Relaxed structures: F-43m ZnSe(111)A on I4/mmm La2O2Te(101)

8 cells of ZnSe(111)A on 4 of La2O2Te(101), with [10-1] along [010]; the film is strained by +3.0% and −0.9% in the plane and −0.5% along its normal. The learned potential PET-MAD placed the film on the substrate, for up to three pairs of terminations. DFT then relaxed up to 6 Å on each side of the interface, with the rest of the substrate held and the rest of the film rigid, and the same atoms of each slab alone.

The interface (40 La, 40 O, 56 Se, 20 Te and 56 Zn atoms), relaxed in r2SCAN+rVV10:
212
Lattice="-8.226 0 0 0 -13.7021 0 0 0 56" pbc="T T F"
La -4.113 -13.298 7.518
La 0 -13.298 7.518
La -6.17 -6.447 7.518
La -2.057 -6.447 7.518
O -6.17 -12.298 7.654
O -2.057 -12.298 7.654
O -4.113 -5.447 7.654
O 0 -5.447 7.654
Te -4.112 -8.894 8.577
Te 0.001 -8.894 8.577
Te -6.169 -2.043 8.577
Te -2.056 -2.043 8.577
O -4.113 -12.569 9.618
O 0 -12.569 9.618
O -6.169 -5.718 9.618
O -2.056 -5.718 9.618
La -6.169 -11.399 9.869
La -2.056 -11.399 9.869
La -4.113 -4.548 9.869
La 0 -4.548 9.869
La -6.17 -7.463 11.252
La -2.057 -7.463 11.252
La -4.113 -0.612 11.252
La 0 -0.612 11.252
O -6.17 -13.124 11.554
O -2.057 -13.124 11.554
O -4.113 -6.273 11.554
O 0 -6.273 11.554
Te -4.113 -9.998 12.526
Te 0 -9.998 12.526
Te -6.17 -3.147 12.526
Te -2.057 -3.147 12.526
O -6.17 -6.881 13.507
O -2.057 -6.881 13.507
O -4.113 -0.03 13.507
O 0 -0.03 13.507
La -6.17 -12.592 13.866
La -2.057 -12.592 13.866
La -4.113 -5.741 13.866
La 0 -5.741 13.866
La -6.17 -8.639 15.11
La -2.057 -8.639 15.11
La -4.113 -1.788 15.11
La 0 -1.788 15.11
O -4.113 -7.499 15.469
O 0 -7.499 15.469
O -6.17 -0.648 15.469
O -2.057 -0.648 15.469
Te -4.113 -11.233 16.45
Te 0 -11.233 16.45
Te -6.17 -4.382 16.45
Te -2.057 -4.382 16.45
O -6.17 -8.116 17.43
O -2.057 -8.116 17.43
O -4.113 -1.265 17.43
O 0 -1.265 17.43
La -4.113 -6.976 17.789
La 0 -6.976 17.789
La -6.17 -0.125 17.789
La -2.057 -0.125 17.789
La -6.17 -9.874 19.033
La -2.057 -9.874 19.033
La -4.113 -3.023 19.033
La 0 -3.023 19.033
O -4.113 -8.733 19.392
O 0 -8.733 19.392
O -6.17 -1.882 19.392
O -2.057 -1.882 19.392
Te -4.113 -12.468 20.373
Te 0 -12.468 20.373
Te -6.17 -5.617 20.373
Te -2.057 -5.617 20.373
O -6.127 -9.298 21.315
O -2.022 -9.303 21.318
O -4.149 -2.477 21.346
O -0.04 -2.464 21.353
La -8.194 -8.164 21.657
La -4.071 -8.182 21.69
La -6.203 -1.323 21.674
La -2.104 -1.339 21.7
La -6.065 -11.097 22.922
La -1.961 -11.079 22.982
La -4.219 -4.221 23.037
La -0.096 -4.226 22.993
O -8.145 -9.926 23.17
O -4.011 -9.939 23.222
O -2.188 -3.083 23.292
O -6.22 -3.05 23.261
Te -3.872 -13.574 24.421
Te -8.019 -13.492 24.38
Te -6.346 -6.702 24.36
Te -2.241 -6.729 24.404
O -6.048 -10.326 25.047
O -0.122 -3.401 25.105
O -1.887 -10.306 25.172
La -8.059 -9.347 25.395
O -4.32 -3.547 25.404
La -4.015 -9.482 25.538
La -6.38 -2.368 25.487
La -2.124 -2.53 25.581
Zn -6.767 -6.538 27.032
Zn -3.24 -13.31 27.116
Zn -7.392 -13.245 27.097
Zn -2.646 -6.566 27.072
Zn -4.578 -4.208 27.258
Se -4.762 -7.634 27.903
Se -6.863 -4.299 27.914
Se -5.262 -0.795 27.9
Se -1.134 -0.759 27.895
Se -7.162 -11.025 27.975
Se -0.711 -7.788 27.986
Se -3.362 -11.105 28.116
Zn -1.184 -10.312 28.099
Se -2.396 -4.357 28.065
Zn -4.901 -7.702 30.335
Zn -5.126 -0.897 30.325
Zn -1.002 -0.873 30.325
Zn -7.106 -11.145 30.418
Zn -6.956 -4.291 30.367
Zn -3.058 -11.187 30.54
Zn -0.792 -7.701 30.463
Zn -2.874 -4.304 30.459
Se -5.098 -12.304 31.229
Se -0.942 -12.264 31.201
Se -6.963 -8.819 31.187
Se -2.88 -8.823 31.195
Se -4.935 -5.409 31.2
Se -0.795 -5.395 31.212
Se -7.158 -1.984 31.168
Se -3.035 -1.969 31.172
Zn -5.001 -12.227 33.639
Zn -0.888 -12.227 33.639
Zn -7.058 -8.802 33.639
Zn -2.945 -8.802 33.639
Zn -5.001 -5.377 33.639
Zn -0.888 -5.377 33.639
Zn -7.058 -1.951 33.639
Zn -2.945 -1.951 33.639
Se -7.058 -13.342 34.434
Se -2.945 -13.342 34.434
Se -5.001 -9.916 34.434
Se -0.888 -9.916 34.434
Se -7.058 -6.491 34.434
Se -2.945 -6.491 34.434
Se -5.001 -3.065 34.434
Se -0.888 -3.065 34.434
Zn -7.058 -13.369 36.881
Zn -2.945 -13.369 36.881
Zn -5.001 -9.944 36.881
Zn -0.888 -9.944 36.881
Zn -7.058 -6.518 36.881
Zn -2.945 -6.518 36.881
Zn -5.001 -3.093 36.881
Zn -0.888 -3.093 36.881
Se -7.058 -11.058 37.676
Se -2.945 -11.058 37.676
Se -5.001 -7.633 37.676
Se -0.888 -7.633 37.676
Se -7.058 -4.207 37.676
Se -2.945 -4.207 37.676
Se -5.001 -0.782 37.676
Se -0.888 -0.782 37.676
Zn -7.058 -11.086 40.122
Zn -2.945 -11.086 40.122
Zn -5.001 -7.66 40.122
Zn -0.888 -7.66 40.122
Zn -7.058 -4.235 40.122
Zn -2.945 -4.235 40.122
Zn -5.001 -0.809 40.122
Zn -0.888 -0.809 40.122
Se -5.001 -12.2 40.917
Se -0.888 -12.2 40.917
Se -7.058 -8.775 40.917
Se -2.945 -8.775 40.917
Se -5.001 -5.349 40.917
Se -0.888 -5.349 40.917
Se -7.058 -1.924 40.917
Se -2.945 -1.924 40.917
Zn -5.001 -12.227 43.364
Zn -0.888 -12.227 43.364
Zn -7.058 -8.802 43.364
Zn -2.945 -8.802 43.364
Zn -5.001 -5.377 43.364
Zn -0.888 -5.377 43.364
Zn -7.058 -1.951 43.364
Zn -2.945 -1.951 43.364
Se -5.001 -9.902 43.852
Se -0.888 -3.051 43.852
Se -7.057 -13.334 44.235
Se -2.945 -13.335 44.234
Se -0.888 -9.914 44.235
Se -7.059 -6.484 44.234
Se -2.944 -6.483 44.235
Se -5.002 -3.063 44.235
Zn -5.006 -9.828 46.14
Zn -0.893 -2.977 46.14
Zn -6.917 -13.367 46.75
Zn -0.887 -9.734 46.739
Zn -2.804 -6.516 46.75
Zn -5 -2.883 46.739
Zn -3.079 -13.364 46.75
Zn -7.192 -6.513 46.75
Se -6.945 -10.935 47.436
Se -3.053 -10.934 47.434
Se -7.166 -4.083 47.434
Se -2.832 -4.084 47.436
Se -5 -7.646 47.457
Se -0.887 -0.795 47.457
Se -0.885 -7.571 47.74
Se -4.998 -0.72 47.74
Zn -4.996 -9.875 48.515
Zn -0.883 -3.024 48.515

The strained slab of F-43m ZnSe(111)A alone (56 Se and 56 Zn atoms), relaxed in r2SCAN+rVV10:
112
Lattice="-8.226 0 0 0 -13.7021 0 0 0 34.56" pbc="T T F"
Zn -7.206 -13.426 6.947
Zn -2.795 -13.422 6.948
Zn -6.91 -6.574 6.947
Zn -3.094 -6.576 6.947
Se -6.923 -11.091 7.009
Se -3.08 -11.088 7.008
Zn -0.89 -10.23 6.95
Se -5.002 -7.969 7.018
Se -7.194 -4.239 7.006
Se -2.812 -4.241 7.008
Zn -5.003 -3.378 6.95
Se -0.888 -1.115 7.019
Se -0.889 -7.755 7.054
Se -5 -0.903 7.053
Zn -7.043 -11.148 9.459
Zn -2.946 -11.148 9.458
Zn -4.995 -7.74 9.463
Zn -0.882 -7.726 9.542
Zn -7.06 -4.298 9.457
Zn -2.93 -4.296 9.459
Zn -4.995 -0.875 9.541
Zn -0.881 -0.889 9.464
Se -4.995 -12.257 10.296
Se -0.882 -12.266 10.285
Se -7.051 -8.841 10.298
Se -2.941 -8.84 10.299
Se -4.995 -5.415 10.285
Se -0.883 -5.405 10.296
Se -7.053 -1.991 10.298
Se -2.937 -1.989 10.298
Zn -4.991 -12.239 12.737
Zn -0.878 -12.239 12.737
Zn -7.048 -8.814 12.737
Zn -2.935 -8.814 12.737
Zn -4.991 -5.388 12.737
Zn -0.878 -5.388 12.737
Zn -7.048 -1.963 12.737
Zn -2.935 -1.963 12.737
Se -7.048 -13.354 13.532
Se -2.935 -13.354 13.532
Se -4.991 -9.928 13.532
Se -0.878 -9.928 13.532
Se -7.048 -6.503 13.532
Se -2.935 -6.503 13.532
Se -4.991 -3.077 13.532
Se -0.878 -3.077 13.532
Zn -7.048 -13.381 15.978
Zn -2.935 -13.381 15.978
Zn -4.991 -9.956 15.978
Zn -0.878 -9.956 15.978
Zn -7.048 -6.53 15.978
Zn -2.935 -6.53 15.978
Zn -4.991 -3.105 15.978
Zn -0.878 -3.105 15.978
Se -7.048 -11.07 16.773
Se -2.935 -11.07 16.773
Se -4.991 -7.645 16.773
Se -0.878 -7.645 16.773
Se -7.048 -4.219 16.773
Se -2.935 -4.219 16.773
Se -4.991 -0.794 16.773
Se -0.878 -0.794 16.773
Zn -7.048 -11.098 19.22
Zn -2.935 -11.098 19.22
Zn -4.991 -7.672 19.22
Zn -0.878 -7.672 19.22
Zn -7.048 -4.247 19.22
Zn -2.935 -4.247 19.22
Zn -4.991 -0.821 19.22
Zn -0.878 -0.821 19.22
Se -4.991 -12.212 20.015
Se -0.878 -12.212 20.015
Se -7.048 -8.787 20.015
Se -2.935 -8.787 20.015
Se -4.991 -5.361 20.015
Se -0.878 -5.361 20.015
Se -7.048 -1.935 20.015
Se -2.935 -1.935 20.015
Zn -4.991 -12.239 22.461
Zn -0.878 -12.239 22.461
Zn -7.048 -8.814 22.461
Zn -2.935 -8.814 22.461
Zn -4.991 -5.388 22.461
Zn -0.878 -5.388 22.461
Zn -7.048 -1.963 22.461
Zn -2.935 -1.963 22.461
Se -4.991 -9.914 22.95
Se -0.878 -3.063 22.95
Se -7.047 -13.346 23.333
Se -2.935 -13.347 23.332
Se -0.878 -9.926 23.333
Se -7.048 -6.496 23.332
Se -2.934 -6.495 23.333
Se -4.991 -3.075 23.333
Zn -4.996 -9.84 25.237
Zn -0.883 -2.989 25.237
Zn -6.907 -13.379 25.848
Zn -3.068 -13.376 25.848
Zn -0.877 -9.745 25.836
Zn -7.181 -6.525 25.848
Zn -2.794 -6.528 25.848
Zn -4.99 -2.894 25.836
Se -6.934 -10.947 26.534
Se -3.043 -10.946 26.532
Se -7.156 -4.095 26.532
Se -2.821 -4.096 26.534
Se -4.99 -7.658 26.555
Se -0.877 -0.807 26.555
Se -0.875 -7.583 26.838
Se -4.988 -0.732 26.838
Zn -4.986 -9.887 27.613
Zn -0.873 -3.036 27.613

The interface (40 La, 40 O, 56 Se, 20 Te and 56 Zn atoms), relaxed in r2SCAN+rVV10:
212
Lattice="-8.226 0 0 0 -13.7021 0 0 0 56" pbc="T T F"
La -4.113 -13.298 6.505
La 0 -13.298 6.505
La -6.17 -6.447 6.505
La -2.057 -6.447 6.505
O -6.17 -12.298 6.642
O -2.057 -12.298 6.642
O -4.113 -5.447 6.642
O 0 -5.447 6.642
Te -4.112 -8.894 7.565
Te 0.001 -8.894 7.565
Te -6.169 -2.043 7.565
Te -2.056 -2.043 7.565
O -4.113 -12.569 8.605
O 0 -12.569 8.605
O -6.169 -5.718 8.605
O -2.056 -5.718 8.605
La -6.169 -11.399 8.857
La -2.056 -11.399 8.857
La -4.113 -4.548 8.857
La 0 -4.548 8.857
La -6.17 -7.463 10.24
La -2.057 -7.463 10.24
La -4.113 -0.612 10.24
La 0 -0.612 10.24
O -6.17 -13.124 10.541
O -2.057 -13.124 10.541
O -4.113 -6.273 10.541
O 0 -6.273 10.541
Te -4.113 -9.998 11.514
Te 0 -9.998 11.514
Te -6.17 -3.147 11.514
Te -2.057 -3.147 11.514
O -6.17 -6.881 12.495
O -2.057 -6.881 12.495
O -4.113 -0.03 12.495
O 0 -0.03 12.495
La -6.17 -12.592 12.853
La -2.057 -12.592 12.853
La -4.113 -5.741 12.853
La 0 -5.741 12.853
La -6.17 -8.639 14.097
La -2.057 -8.639 14.097
La -4.113 -1.788 14.097
La 0 -1.788 14.097
O -4.113 -7.499 14.456
O 0 -7.499 14.456
O -6.17 -0.648 14.456
O -2.057 -0.648 14.456
Te -4.113 -11.233 15.437
Te 0 -11.233 15.437
Te -6.17 -4.382 15.437
Te -2.057 -4.382 15.437
O -6.17 -8.116 16.418
O -2.057 -8.116 16.418
O -4.113 -1.265 16.418
O 0 -1.265 16.418
La -4.113 -6.976 16.777
La 0 -6.976 16.777
La -6.17 -0.125 16.777
La -2.057 -0.125 16.777
La -6.17 -9.874 18.021
La -2.057 -9.874 18.021
La -4.113 -3.023 18.021
La 0 -3.023 18.021
O -4.113 -8.733 18.38
O 0 -8.733 18.38
O -6.17 -1.882 18.38
O -2.057 -1.882 18.38
Te -4.113 -12.468 19.36
Te 0 -12.468 19.36
Te -6.17 -5.617 19.36
Te -2.057 -5.617 19.36
O -6.178 -9.358 20.341
O -2.06 -9.355 20.336
O -8.219 -2.507 20.342
O -4.11 -2.504 20.336
La -4.121 -8.18 20.666
La -0.003 -8.172 20.665
La -6.167 -1.321 20.665
La -2.05 -1.329 20.666
La -6.188 -11.061 22.081
La -2.063 -11.076 22.051
La -8.21 -4.21 22.081
La -4.108 -4.225 22.051
O -4.134 -9.917 22.293
O -0.004 -9.897 22.308
O -2.037 -3.066 22.294
O -6.167 -3.046 22.308
Te -4.104 -13.613 23.203
Te -2.067 -6.763 23.204
Te -8.218 -13.607 23.319
Te -6.179 -6.756 23.319
O -2.068 -10.21 24.224
O -4.104 -3.359 24.225
O -6.196 -10.163 24.323
O -8.202 -3.312 24.323
La -4.123 -9.184 24.436
La -0.046 -9.171 24.446
La -6.126 -2.319 24.445
La -2.049 -2.332 24.437
Se -2.297 -8.428 27.026
Se -3.887 -1.566 27.022
Zn -1.554 -9.847 28.789
Zn -2.82 -6.974 28.841
Zn -4.626 -2.989 28.782
Zn -3.377 -0.115 28.843
Zn -5.245 -10.312 29.622
Zn -0.954 -3.463 29.623
Zn -7.315 -13.596 29.694
Zn -7.111 -6.742 29.695
Se -3.149 -11.473 29.778
Se -7.456 -11.22 29.759
Se -3.049 -4.625 29.776
Se -6.969 -4.368 29.762
Se -5.031 -7.919 29.871
Se -1.168 -1.07 29.873
Se -5.293 -1.016 30.149
Se -0.905 -7.867 30.152
Zn -7.24 -11.286 32.296
Zn -3.092 -11.331 32.305
Zn -3.108 -4.479 32.304
Zn -7.185 -4.435 32.296
Zn -5.144 -7.872 32.357
Zn -1.055 -1.021 32.358
Zn -1.045 -7.88 32.524
Zn -5.155 -1.029 32.522
Se -5.156 -12.413 33.161
Se -1.043 -12.413 33.161
Se -7.213 -8.987 33.161
Se -3.1 -8.987 33.161
Se -5.156 -5.562 33.161
Se -1.043 -5.562 33.161
Se -7.213 -2.136 33.161
Se -3.1 -2.136 33.161
Zn -5.156 -12.44 35.607
Zn -1.043 -12.44 35.607
Zn -7.213 -9.015 35.607
Zn -3.1 -9.015 35.607
Zn -5.156 -5.589 35.607
Zn -1.043 -5.589 35.607
Zn -7.213 -2.164 35.607
Zn -3.1 -2.164 35.607
Se -7.213 -13.555 36.402
Se -3.1 -13.555 36.402
Se -5.156 -10.129 36.402
Se -1.043 -10.129 36.402
Se -7.213 -6.704 36.402
Se -3.1 -6.704 36.402
Se -5.156 -3.278 36.402
Se -1.043 -3.278 36.402
Zn -7.213 -13.582 38.849
Zn -3.1 -13.582 38.849
Zn -5.156 -10.157 38.849
Zn -1.043 -10.157 38.849
Zn -7.213 -6.731 38.849
Zn -3.1 -6.731 38.849
Zn -5.156 -3.305 38.849
Zn -1.043 -3.305 38.849
Se -7.213 -11.271 39.644
Se -3.1 -11.271 39.644
Se -5.156 -7.846 39.644
Se -1.043 -7.846 39.644
Se -7.213 -4.42 39.644
Se -3.1 -4.42 39.644
Se -5.156 -0.995 39.644
Se -1.043 -0.995 39.644
Zn -7.213 -11.298 42.09
Zn -3.1 -11.298 42.09
Zn -5.156 -7.873 42.09
Zn -1.043 -7.873 42.09
Zn -7.213 -4.447 42.09
Zn -3.1 -4.447 42.09
Zn -5.156 -1.022 42.09
Zn -1.043 -1.022 42.09
Se -5.156 -12.413 42.886
Se -1.043 -12.413 42.886
Se -7.213 -8.987 42.886
Se -3.1 -8.987 42.886
Se -5.156 -5.562 42.886
Se -1.043 -5.562 42.886
Se -7.213 -2.136 42.886
Se -3.1 -2.136 42.886
Zn -5.133 -12.397 45.334
Zn -1.06 -12.396 45.334
Zn -3.099 -8.956 45.322
Zn -7.211 -8.944 45.338
Zn -5.173 -5.545 45.334
Zn -1.02 -5.546 45.334
Zn -7.212 -2.104 45.322
Zn -3.098 -2.093 45.338
Se -7.21 -13.475 46.13
Se -3.097 -13.495 46.105
Se -5.164 -10.081 46.136
Se -1.032 -10.079 46.134
Se -7.21 -6.644 46.105
Se -3.097 -6.623 46.13
Se -5.145 -3.228 46.134
Se -1.051 -3.229 46.136
Zn -4.694 -9.795 48.503
Zn -1.496 -9.795 48.503
Zn -3.096 -7.087 48.518
Zn -5.609 -2.944 48.503
Zn -0.581 -2.944 48.503
Zn -7.209 -0.236 48.518
Zn -3.093 -13.468 48.558
Zn -7.206 -6.617 48.558
Se -3.095 -11.206 49.532
Se -5.173 -7.704 49.505
Se -1.014 -7.703 49.502
Se -7.208 -4.355 49.532
Se -5.127 -0.852 49.502
Se -1.06 -0.853 49.505

The strained slab of F-43m ZnSe(111)A alone (56 Se and 56 Zn atoms), relaxed in r2SCAN+rVV10:
112
Lattice="-8.226 0 0 0 -13.7021 0 0 0 35.84" pbc="T T F"
Se -2.863 -8.159 6.579
Se -3.348 -1.304 6.579
Zn -4.07 -2.712 8.25
Zn -2.137 -9.565 8.251
Zn -3.235 -13.682 8.518
Zn -2.976 -6.832 8.517
Zn -5.282 -10.3 9.389
Zn -0.927 -3.45 9.39
Zn -7.196 -13.619 9.47
Se -3.134 -11.391 9.501
Zn -7.24 -6.767 9.469
Se -3.075 -4.54 9.5
Se -7.425 -11.264 9.557
Se -7.01 -4.413 9.557
Se -5.131 -7.901 9.656
Se -1.079 -1.05 9.656
Se -1.052 -7.904 9.766
Se -5.157 -1.054 9.766
Zn -7.234 -11.294 12.02
Zn -7.197 -4.442 12.02
Zn -3.085 -11.318 12.052
Zn -5.156 -7.875 12.098
Zn -3.12 -4.467 12.051
Zn -1.048 -1.024 12.099
Zn -1.051 -7.891 12.161
Zn -5.153 -1.04 12.16
Se -5.159 -12.416 12.88
Se -1.046 -12.416 12.88
Se -7.215 -8.991 12.88
Se -3.102 -8.991 12.88
Se -5.159 -5.565 12.88
Se -1.046 -5.565 12.88
Se -7.215 -2.14 12.88
Se -3.102 -2.14 12.88
Zn -5.159 -12.444 15.327
Zn -1.046 -12.444 15.327
Zn -7.215 -9.018 15.327
Zn -3.102 -9.018 15.327
Zn -5.159 -5.593 15.327
Zn -1.046 -5.593 15.327
Zn -7.215 -2.167 15.327
Zn -3.102 -2.167 15.327
Se -7.215 -13.558 16.122
Se -3.102 -13.558 16.122
Se -5.159 -10.133 16.122
Se -1.046 -10.133 16.122
Se -7.215 -6.707 16.122
Se -3.102 -6.707 16.122
Se -5.159 -3.282 16.122
Se -1.046 -3.282 16.122
Zn -7.215 -13.586 18.569
Zn -3.102 -13.586 18.569
Zn -5.159 -10.16 18.569
Zn -1.046 -10.16 18.569
Zn -7.215 -6.734 18.569
Zn -3.102 -6.734 18.569
Zn -5.159 -3.309 18.569
Zn -1.046 -3.309 18.569
Se -7.215 -11.274 19.364
Se -3.102 -11.274 19.364
Se -5.159 -7.849 19.364
Se -1.046 -7.849 19.364
Se -7.215 -4.423 19.364
Se -3.102 -4.423 19.364
Se -5.159 -0.998 19.364
Se -1.046 -0.998 19.364
Zn -7.215 -11.302 21.81
Zn -3.102 -11.302 21.81
Zn -5.159 -7.876 21.81
Zn -1.046 -7.876 21.81
Zn -7.215 -4.451 21.81
Zn -3.102 -4.451 21.81
Zn -5.159 -1.025 21.81
Zn -1.046 -1.025 21.81
Se -5.159 -12.416 22.605
Se -1.046 -12.416 22.605
Se -7.215 -8.991 22.605
Se -3.102 -8.991 22.605
Se -5.159 -5.565 22.605
Se -1.046 -5.565 22.605
Se -7.215 -2.14 22.605
Se -3.102 -2.14 22.605
Zn -3.101 -8.959 25.042
Zn -7.214 -2.108 25.042
Zn -5.136 -12.401 25.054
Zn -1.063 -12.4 25.054
Zn -7.214 -8.947 25.058
Zn -5.176 -5.549 25.054
Zn -1.023 -5.55 25.054
Zn -3.101 -2.096 25.058
Se -7.212 -13.478 25.85
Se -3.099 -13.499 25.825
Se -7.212 -6.648 25.825
Se -3.099 -6.627 25.85
Se -5.167 -10.084 25.856
Se -1.035 -10.083 25.853
Se -5.148 -3.232 25.853
Se -1.054 -3.233 25.856
Zn -4.697 -9.798 28.222
Zn -1.499 -9.798 28.223
Zn -3.098 -7.09 28.238
Zn -5.612 -2.947 28.223
Zn -0.584 -2.947 28.222
Zn -7.211 -0.239 28.238
Zn -3.096 -13.471 28.277
Zn -7.209 -6.62 28.277
Se -5.176 -7.708 29.225
Se -1.016 -7.706 29.221
Se -5.129 -0.855 29.221
Se -1.063 -0.857 29.225
Se -3.098 -11.21 29.251
Se -7.211 -4.359 29.251
